Relaxed structures from a DFT study of HBr adsorbed on bare β-Mo2N(001)

They can include metastable forms and reference structures, such as a clean host or a free molecule. Learned potentials proposed many of the starting structures, and made any amorphous part.

A slab (BrHMo64N32), relaxed in rev-vdW-DF2 with the first 48 atoms held:
98
Lattice="12.0456 0 0 0 12.0456 0 0 0 23.0598" pbc="T T F"
Mo 3.012 0 5.013
Mo 9.034 0 5.013
Mo 0 3.012 5.013
Mo 6.023 3.012 5.013
Mo 3.012 6.023 5.013
Mo 9.034 6.023 5.013
Mo 0 9.034 5.013
Mo 6.023 9.034 5.013
N 4.517 1.506 5.124
N 10.54 1.506 5.124
N 1.506 4.517 5.124
N 7.529 4.517 5.124
N 4.517 7.529 5.124
N 10.54 7.529 5.124
N 1.506 10.54 5.124
N 7.529 10.54 5.124
Mo 0 0 5.235
Mo 6.023 0 5.235
Mo 3.012 3.012 5.235
Mo 9.034 3.012 5.235
Mo 0 6.023 5.235
Mo 6.023 6.023 5.235
Mo 3.012 9.034 5.235
Mo 9.034 9.034 5.235
Mo 1.506 1.506 6.993
Mo 7.529 1.506 6.993
Mo 4.517 4.517 6.993
Mo 10.54 4.517 6.993
Mo 1.506 7.529 6.993
Mo 7.529 7.529 6.993
Mo 4.517 10.54 6.993
Mo 10.54 10.54 6.993
N 3.012 0 7.103
N 9.034 0 7.103
N 0 3.012 7.103
N 6.023 3.012 7.103
N 3.012 6.023 7.103
N 9.034 6.023 7.103
N 0 9.034 7.103
N 6.023 9.034 7.103
Mo 4.517 1.506 7.215
Mo 10.54 1.506 7.215
Mo 1.506 4.517 7.215
Mo 7.529 4.517 7.215
Mo 4.517 7.529 7.215
Mo 10.54 7.529 7.215
Mo 1.506 10.54 7.215
Mo 7.529 10.54 7.215
Mo 0.052 0.032 9.104
N 7.521 1.503 9.101
Mo 2.992 2.984 9.129
N 4.494 4.495 9.098
N 10.56 4.495 9.087
N 1.506 7.532 9.091
N 7.519 7.543 9.111
N 4.434 10.618 9.138
N 10.568 10.574 9.088
Mo 6.005 0.002 9.225
Mo 2.876 0.165 9.162
Mo 0.055 2.952 9.239
Mo 9.015 3.037 9.184
Mo 6.007 6.013 9.208
Mo 12.023 6.033 9.18
Mo 3.016 9.05 9.221
Mo 9.053 9.061 9.218
Mo 6.025 3.01 9.32
Mo 3.011 6.041 9.311
Mo 9.037 6.033 9.31
Mo 6.013 9.047 9.313
Mo 12.041 9.024 9.3
Mo 9.026 12.024 9.31
Mo 10.554 1.533 10.969
Mo 1.486 4.496 10.982
Mo 7.533 4.522 10.996
Mo 4.531 7.546 11.022
Mo 10.534 7.505 10.994
Mo 7.502 10.534 11.026
Mo 1.508 1.523 11.058
Mo 4.495 1.495 11.064
Mo 7.519 1.493 11.095
Mo 4.559 4.545 11.093
Mo 10.557 4.47 11.073
Mo 7.512 7.516 11.096
Mo 1.52 7.553 11.089
Mo 10.559 10.429 11.119
Mo 1.456 10.514 11.085
Mo 4.613 10.472 11.143
N 11.984 0.042 11.177
N 2.987 12.015 11.207
H 0.039 2.976 11.325
N 3.012 3.065 11.25
N 12.037 6.038 11.329
N 6.067 0.009 11.418
N 9.003 3.021 11.355
N 6.039 6.028 11.396
N 3.042 8.984 11.38
N 8.992 9.002 11.374
Br 0.025 9.648 13.228

A slab (BrHMo64N32), relaxed in vdW-DF2 with the first 48 atoms held:
98
Lattice="12.3616 0 0 0 12.3616 0 0 0 23.6647" pbc="T T F"
Mo 3.091 0 5.145
Mo 9.271 0 5.145
Mo 0 3.091 5.145
Mo 6.181 3.091 5.145
Mo 3.091 6.181 5.145
Mo 9.271 6.181 5.145
Mo 0 9.271 5.145
Mo 6.181 9.271 5.145
N 4.635 1.545 5.259
N 10.817 1.545 5.259
N 1.545 4.635 5.259
N 7.726 4.635 5.259
N 4.635 7.726 5.259
N 10.817 7.726 5.259
N 1.545 10.817 5.259
N 7.726 10.817 5.259
Mo 0 0 5.372
Mo 6.181 0 5.372
Mo 3.091 3.091 5.372
Mo 9.271 3.091 5.372
Mo 0 6.181 5.372
Mo 6.181 6.181 5.372
Mo 3.091 9.271 5.372
Mo 9.271 9.271 5.372
Mo 1.545 1.545 7.177
Mo 7.726 1.545 7.177
Mo 4.635 4.635 7.177
Mo 10.817 4.635 7.177
Mo 1.545 7.726 7.177
Mo 7.726 7.726 7.177
Mo 4.635 10.817 7.177
Mo 10.817 10.817 7.177
N 3.091 0 7.29
N 9.271 0 7.29
N 0 3.091 7.29
N 6.181 3.091 7.29
N 3.091 6.181 7.29
N 9.271 6.181 7.29
N 0 9.271 7.29
N 6.181 9.271 7.29
Mo 4.635 1.545 7.404
Mo 10.817 1.545 7.404
Mo 1.545 4.635 7.404
Mo 7.726 4.635 7.404
Mo 4.635 7.726 7.404
Mo 10.817 7.726 7.404
Mo 1.545 10.817 7.404
Mo 7.726 10.817 7.404
Mo 0.073 0.054 9.322
N 4.609 4.609 9.348
N 10.827 4.624 9.33
N 1.543 7.732 9.341
N 10.848 10.859 9.341
Mo 2.921 0.202 9.397
N 7.72 1.541 9.354
Mo 3.062 3.055 9.363
Mo 9.244 3.126 9.43
Mo 12.33 6.196 9.421
N 7.718 7.74 9.37
N 4.552 10.89 9.398
Mo 0.069 3.017 9.499
Mo 6.16 6.165 9.461
Mo 3.106 9.287 9.476
Mo 9.294 9.303 9.477
Mo 6.162 12.353 9.474
Mo 6.181 3.084 9.606
Mo 3.1 6.207 9.59
Mo 9.272 6.191 9.595
Mo 6.174 9.279 9.601
Mo 12.353 9.262 9.59
Mo 9.253 12.319 9.598
Mo 1.543 1.577 11.344
Mo 10.829 1.568 11.257
Mo 1.531 4.621 11.276
Mo 7.737 4.635 11.303
Mo 10.812 7.676 11.296
Mo 4.654 7.752 11.332
Mo 7.684 10.804 11.339
N 12.292 0.053 11.427
Mo 7.709 1.522 11.399
Mo 4.613 1.55 11.365
Mo 10.832 4.578 11.367
Mo 4.695 4.676 11.397
Mo 1.588 7.741 11.386
Mo 7.721 7.702 11.407
Mo 10.81 10.676 11.43
Mo 1.469 10.796 11.395
N 3.057 12.326 11.45
N 3.092 3.157 11.537
Mo 4.754 10.718 11.458
H 0.069 3.034 11.6
N 12.354 6.199 11.626
N 6.22 0.009 11.72
N 9.232 3.095 11.653
N 6.205 6.192 11.708
N 3.122 9.214 11.692
N 9.217 9.221 11.695
Br 12.322 10.124 13.701

A slab (BrHMo64N32), relaxed in RPBE with the first 48 atoms held:
98
Lattice="12.137 0 0 0 12.137 0 0 0 23.2346" pbc="T T F"
Mo 3.035 0 5.051
Mo 9.103 0 5.051
Mo 0 3.035 5.051
Mo 6.068 3.035 5.051
Mo 3.035 6.068 5.051
Mo 9.103 6.068 5.051
Mo 0 9.103 5.051
Mo 6.068 9.103 5.051
N 4.551 1.517 5.163
N 10.62 1.517 5.163
N 1.517 4.551 5.163
N 7.586 4.551 5.163
N 4.551 7.586 5.163
N 10.62 7.586 5.163
N 1.517 10.62 5.163
N 7.586 10.62 5.163
Mo 0 0 5.274
Mo 6.068 0 5.274
Mo 3.035 3.035 5.274
Mo 9.103 3.035 5.274
Mo 0 6.068 5.274
Mo 6.068 6.068 5.274
Mo 3.035 9.103 5.274
Mo 9.103 9.103 5.274
Mo 1.517 1.517 7.046
Mo 7.586 1.517 7.046
Mo 4.551 4.551 7.046
Mo 10.62 4.551 7.046
Mo 1.517 7.586 7.046
Mo 7.586 7.586 7.046
Mo 4.551 10.62 7.046
Mo 10.62 10.62 7.046
N 3.035 0 7.157
N 9.103 0 7.157
N 0 3.035 7.157
N 6.068 3.035 7.157
N 3.035 6.068 7.157
N 9.103 6.068 7.157
N 0 9.103 7.157
N 6.068 9.103 7.157
Mo 4.551 1.517 7.269
Mo 10.62 1.517 7.269
Mo 1.517 4.551 7.269
Mo 7.586 4.551 7.269
Mo 4.551 7.586 7.269
Mo 10.62 7.586 7.269
Mo 1.517 10.62 7.269
Mo 7.586 10.62 7.269
Mo 0.047 0.03 9.178
Mo 2.895 0.159 9.24
N 7.579 1.515 9.174
Mo 3.019 3.012 9.215
N 4.532 4.533 9.169
N 10.637 4.534 9.158
N 1.517 7.592 9.163
N 7.575 7.601 9.184
N 10.643 10.649 9.161
N 4.471 10.695 9.212
Mo 6.052 0.004 9.311
Mo 0.052 2.977 9.305
Mo 9.079 3.066 9.27
Mo 6.052 6.058 9.293
Mo 12.111 6.083 9.267
Mo 3.038 9.119 9.309
Mo 9.123 9.133 9.308
Mo 6.075 3.037 9.392
Mo 3.037 6.088 9.382
Mo 9.104 6.081 9.384
Mo 6.061 9.113 9.386
Mo 12.133 9.093 9.383
Mo 9.094 12.111 9.388
Mo 10.636 1.551 11.045
Mo 1.519 1.538 11.131
Mo 4.524 1.503 11.142
Mo 1.494 4.527 11.059
Mo 10.648 4.499 11.149
Mo 7.591 4.555 11.079
Mo 4.564 7.607 11.104
Mo 10.614 7.556 11.074
Mo 7.549 10.613 11.109
Mo 7.571 1.506 11.172
Mo 4.598 4.584 11.17
Mo 1.548 7.592 11.162
Mo 7.577 7.576 11.174
Mo 4.637 10.548 11.216
Mo 10.639 10.508 11.208
Mo 1.455 10.596 11.177
N 12.072 0.054 11.254
N 2.997 12.119 11.307
H 0.037 3.01 11.397
N 3.036 3.097 11.353
N 12.128 6.087 11.442
N 6.114 0.007 11.52
N 9.069 3.046 11.461
N 6.089 6.079 11.499
N 3.059 9.043 11.489
N 9.065 9.071 11.481
Br 0 9.932 13.44
